Relaxed structures: I4/mmm Ba2SnO4(001) on R-3m Ba3Nb2O8(01-12)

6 cells of Ba2SnO4(001) on 2 of Ba3Nb2O8(01-12), with [010] along [01-1-1]; the film is strained by −3.4% and −4.5% in the plane and +3.2% along its normal. The learned potential PET-MAD placed the film on the substrate, for up to three pairs of terminations. DFT then relaxed up to 6 Å on each side of the interface, with the rest of the substrate held and the rest of the film rigid, and the same atoms of each slab alone.

The interface (60 Ba, 16 Nb, 136 O and 18 Sn atoms), relaxed in r2SCAN+rVV10:
230
Lattice="0 7.9162 0 -12.0121 0 0 0 0 51.84" pbc="T T F"
O -6.554 5.894 6.566
O -0.548 5.894 6.566
Ba -8.877 4.947 7.142
Ba -2.871 4.947 7.142
O -6.55 0.85 7.533
O -0.544 0.85 7.533
Nb -6.055 7.051 7.899
Nb -0.049 7.051 7.899
O -10.221 6.821 8.367
O -4.215 6.821 8.367
O -10.353 3.398 8.731
O -4.347 3.398 8.731
O -7.542 3.591 8.863
O -1.536 3.591 8.863
Ba -8.752 1.135 9.009
Ba -2.746 1.135 9.009
O -7.221 6.671 9.311
O -1.215 6.671 9.311
Nb -11.928 3.256 9.715
Nb -5.923 3.256 9.715
O -6.07 1.651 10.613
O -0.064 1.651 10.613
Ba -8.991 5.156 10.758
Ba -2.985 5.156 10.758
O -11.775 4.549 11.03
O -5.769 4.549 11.03
O -9.079 7.822 11.367
O -3.073 7.822 11.367
Ba -6.01 7.215 11.722
Ba -0.004 7.215 11.722
O -8.968 2.883 11.923
O -2.962 2.883 11.923
Nb -9.009 1.216 12.688
Nb -3.003 1.216 12.688
O -10.517 5.683 13.4
O -7.501 5.683 13.4
O -4.511 5.683 13.4
O -1.495 5.683 13.4
Ba -6.006 3.359 13.572
Ba 0 3.359 13.572
O -10.517 1.036 13.744
O -7.501 1.036 13.744
O -4.511 1.036 13.744
O -1.495 1.036 13.744
Nb -9.009 5.503 14.456
Nb -3.003 5.503 14.456
O -9.009 3.849 15.262
O -3.003 3.849 15.262
Ba -6.006 7.45 15.436
Ba 0 7.45 15.436
O -9.009 6.827 15.748
O -3.003 6.827 15.748
O -6.006 2.17 16.072
O 0 2.17 16.072
Ba -9.009 1.547 16.384
Ba -3.003 1.547 16.384
O -6.006 5.148 16.558
O 0 5.148 16.558
Nb -6.006 3.494 17.364
Nb 0 3.494 17.364
O -10.504 0.045 18.076
O -7.514 0.045 18.076
O -4.498 0.045 18.076
O -1.508 0.045 18.076
Ba -9.009 5.638 18.248
Ba -3.003 5.638 18.248
O -10.504 3.314 18.42
O -7.514 3.314 18.42
O -4.498 3.314 18.42
O -1.508 3.314 18.42
Nb -6.006 7.781 19.132
Nb 0 7.781 19.132
O 0.001 6.087 19.819
O -6.055 6.153 19.981
Ba -8.989 1.725 20.127
Ba -3.047 1.835 20.089
O -6.028 1.219 20.384
O -11.841 1.149 20.485
O -3.012 4.459 20.775
O -9.252 4.404 20.864
Ba -0.003 3.87 21.01
O -2.855 7.393 21.053
Ba -6.069 3.825 21.178
O -9.076 7.314 21.485
Nb -2.944 5.828 22.012
Nb -9.055 5.632 22.248
O -7.963 2.111 22.522
O -1.491 2.248 22.616
Ba -6.218 7.809 22.7
O -4.565 2.101 22.798
Ba -11.954 0.006 22.918
O -1.342 5.585 22.918
O -7.369 5.363 22.967
O -4.524 5.721 22.972
O -10.563 5.501 23.334
Nb -2.951 1.893 23.712
Nb -8.638 1.858 24.24
O -10.544 1.92 24.276
O -2.641 0.24 24.427
O -7.86 0.245 24.701
Ba -0.329 4.12 24.768
Ba -5.494 4.324 24.843
O -2.926 3.294 24.926
O -7.843 3.192 25.198
O -0.707 5.006 27.211
Ba -2.857 7.205 27.248
O -5.004 5.062 27.252
O -4.909 1.189 27.408
O -0.792 1.208 27.408
Ba -6.996 7.177 27.361
Ba -2.863 3.055 27.525
O -8.889 5.149 27.533
Ba -10.784 7.104 27.459
O -8.904 1.121 27.574
Ba -10.708 3.034 27.572
Ba -6.985 3.061 27.649
O -2.861 5.195 29.247
O -0.778 7.065 29.337
O -2.861 1.043 29.444
Sn -4.867 5.115 29.418
Sn -0.862 5.099 29.411
O -4.939 7.074 29.384
Sn -4.866 1.13 29.487
Sn -0.859 1.131 29.483
O -4.791 3.132 29.532
O -0.926 3.127 29.533
O -10.886 5.052 29.547
O -10.877 1.176 29.606
O -6.869 1.155 29.603
O -8.878 3.118 29.625
Sn -8.87 5.11 29.578
O -6.858 5.059 29.581
O -8.891 7.081 29.616
Sn -8.874 1.129 29.651
Ba -2.863 3.125 31.524
Ba -6.829 7.059 31.549
Ba -2.865 7.063 31.488
O -4.827 1.119 31.606
O -0.901 1.101 31.602
Ba -10.915 3.136 31.565
Ba -6.825 3.134 31.572
O -4.785 5.127 31.569
O -0.935 5.135 31.56
Ba -10.914 7.058 31.556
O -8.871 1.14 31.72
O -8.879 5.1 31.679
O -10.872 3.118 34.231
O -6.868 3.118 34.231
O -2.864 3.118 34.231
O -10.872 7.076 34.231
O -6.868 7.076 34.231
O -2.864 7.076 34.231
Ba -8.87 1.139 34.32
Ba -4.865 1.139 34.32
Ba -0.862 1.139 34.32
Ba -8.87 5.097 34.32
Ba -4.865 5.097 34.32
Ba -0.862 5.097 34.32
O -10.87 1.139 36.354
O -6.866 1.139 36.354
O -2.862 1.139 36.354
Sn -10.873 3.118 36.355
O -8.871 3.118 36.355
Sn -6.869 3.118 36.355
O -4.867 3.118 36.355
Sn -2.865 3.118 36.355
O -0.863 3.118 36.355
O -10.87 5.097 36.354
O -6.866 5.097 36.354
O -2.862 5.097 36.354
Sn -10.873 7.076 36.355
O -8.871 7.076 36.355
Sn -6.869 7.076 36.355
O -4.867 7.076 36.355
Sn -2.865 7.076 36.355
O -0.863 7.076 36.355
Ba -8.87 1.139 38.39
Ba -4.866 1.139 38.39
Ba -0.862 1.139 38.39
Ba -8.87 5.097 38.39
Ba -4.866 5.097 38.39
Ba -0.862 5.097 38.39
O -10.872 3.118 38.478
O -6.868 3.118 38.478
O -2.864 3.118 38.478
O -10.872 7.076 38.478
O -6.868 7.076 38.478
O -2.864 7.076 38.478
O -8.871 1.143 41.072
O -4.867 1.143 41.072
O -0.863 1.143 41.072
O -8.871 5.101 41.072
O -4.867 5.101 41.072
O -0.863 5.101 41.072
Ba -10.875 3.118 41.163
Ba -6.871 3.118 41.163
Ba -2.867 3.118 41.163
Ba -10.875 7.077 41.163
Ba -6.871 7.077 41.163
Ba -2.867 7.077 41.163
O -10.873 1.14 43.197
Sn -8.871 1.141 43.194
O -6.869 1.14 43.197
Sn -4.867 1.141 43.194
O -2.865 1.14 43.197
Sn -0.863 1.141 43.194
O -8.871 3.12 43.191
O -4.867 3.12 43.191
O -0.863 3.12 43.191
O -10.873 5.098 43.197
Sn -8.871 5.099 43.194
O -6.869 5.098 43.197
Sn -4.867 5.099 43.194
O -2.865 5.098 43.197
Sn -0.863 5.099 43.194
O -8.871 7.078 43.191
O -4.867 7.078 43.191
O -0.863 7.078 43.191
Ba -10.872 3.119 45.232
Ba -6.868 3.119 45.232
Ba -2.864 3.119 45.232
Ba -10.872 7.077 45.232
Ba -6.868 7.077 45.232
Ba -2.864 7.077 45.232
O -8.873 1.141 45.279
O -4.869 1.141 45.279
O -0.865 1.141 45.279
O -8.873 5.099 45.279
O -4.869 5.099 45.279
O -0.865 5.099 45.279

The strained slab of I4/mmm Ba2SnO4(001) alone (36 Ba, 72 O and 18 Sn atoms), relaxed in r2SCAN+rVV10:
126
Lattice="0 7.9162 0 -12.0121 0 0 0 0 32" pbc="T T F"
O -8.866 1.138 7.07
O -4.861 1.133 7.07
O -0.857 1.134 7.07
Ba -10.866 3.114 7.132
Ba -6.863 3.114 7.132
Ba -2.858 3.114 7.132
O -8.865 5.089 7.07
O -4.861 5.094 7.07
O -0.858 5.093 7.07
Ba -10.867 7.072 7.132
Ba -6.862 7.072 7.132
Ba -2.859 7.072 7.132
O -10.867 1.142 9.156
Sn -8.865 1.135 9.157
O -6.863 1.123 9.156
Sn -4.861 1.134 9.156
O -2.859 1.138 9.156
Sn -0.857 1.135 9.157
O -8.853 3.114 9.165
O -4.871 3.113 9.159
O -0.859 3.114 9.161
O -10.867 5.085 9.155
Sn -8.865 5.093 9.156
O -6.863 5.105 9.156
Sn -4.861 5.093 9.157
O -2.859 5.089 9.157
Sn -0.857 5.092 9.157
O -8.877 7.072 9.156
O -4.851 7.072 9.162
O -0.854 7.072 9.16
Ba -10.867 3.114 11.193
Ba -6.863 3.113 11.193
Ba -2.86 3.113 11.193
Ba -10.867 7.072 11.193
Ba -6.863 7.072 11.193
Ba -2.859 7.072 11.193
O -8.865 1.133 11.276
O -4.861 1.136 11.276
O -0.857 1.134 11.276
O -8.865 5.095 11.276
O -4.861 5.092 11.276
O -0.856 5.093 11.276
O -10.867 3.113 13.876
O -6.863 3.113 13.876
O -2.859 3.113 13.876
O -10.867 7.071 13.876
O -6.863 7.071 13.876
O -2.859 7.071 13.876
Ba -8.864 1.133 13.965
Ba -4.86 1.133 13.965
Ba -0.856 1.133 13.965
Ba -8.864 5.092 13.965
Ba -4.86 5.092 13.965
Ba -0.856 5.092 13.965
O -10.865 1.133 15.999
O -6.861 1.133 15.999
O -2.857 1.133 15.999
Sn -10.867 3.112 16
O -8.865 3.113 16
Sn -6.863 3.112 16
O -4.861 3.113 16
Sn -2.859 3.112 16
O -0.857 3.113 16
O -10.865 5.091 15.999
O -6.861 5.091 15.999
O -2.857 5.091 15.999
Sn -10.867 7.07 16
O -8.865 7.071 16
Sn -6.863 7.07 16
O -4.861 7.071 16
Sn -2.859 7.07 16
O -0.857 7.071 16
Ba -8.865 1.134 18.035
Ba -4.861 1.134 18.035
Ba -0.857 1.134 18.035
Ba -8.865 5.092 18.035
Ba -4.861 5.092 18.035
Ba -0.857 5.092 18.035
O -10.867 3.112 18.124
O -6.863 3.112 18.124
O -2.859 3.112 18.124
O -10.867 7.071 18.124
O -6.863 7.071 18.124
O -2.859 7.071 18.124
O -8.865 1.138 20.718
O -4.861 1.138 20.718
O -0.857 1.138 20.718
O -8.865 5.096 20.718
O -4.861 5.096 20.718
O -0.857 5.096 20.718
Ba -10.869 3.113 20.809
Ba -6.865 3.113 20.809
Ba -2.861 3.113 20.809
Ba -10.869 7.071 20.809
Ba -6.865 7.071 20.809
Ba -2.861 7.071 20.809
O -10.868 1.134 22.842
Sn -8.866 1.135 22.839
O -6.864 1.134 22.842
Sn -4.862 1.135 22.839
O -2.86 1.134 22.842
Sn -0.858 1.135 22.839
O -8.866 3.114 22.836
O -4.862 3.114 22.836
O -0.858 3.114 22.836
O -10.868 5.093 22.842
Sn -8.866 5.093 22.839
O -6.864 5.093 22.842
Sn -4.862 5.093 22.839
O -2.86 5.093 22.842
Sn -0.858 5.093 22.839
O -8.866 7.072 22.836
O -4.862 7.072 22.836
O -0.858 7.072 22.836
O -8.867 1.136 24.924
O -4.863 1.136 24.924
O -0.859 1.136 24.924
Ba -10.866 3.114 24.877
Ba -6.862 3.114 24.877
Ba -2.858 3.114 24.877
O -8.867 5.094 24.924
O -4.863 5.094 24.924
O -0.859 5.094 24.924
Ba -10.866 7.072 24.877
Ba -6.862 7.072 24.877
Ba -2.858 7.072 24.877
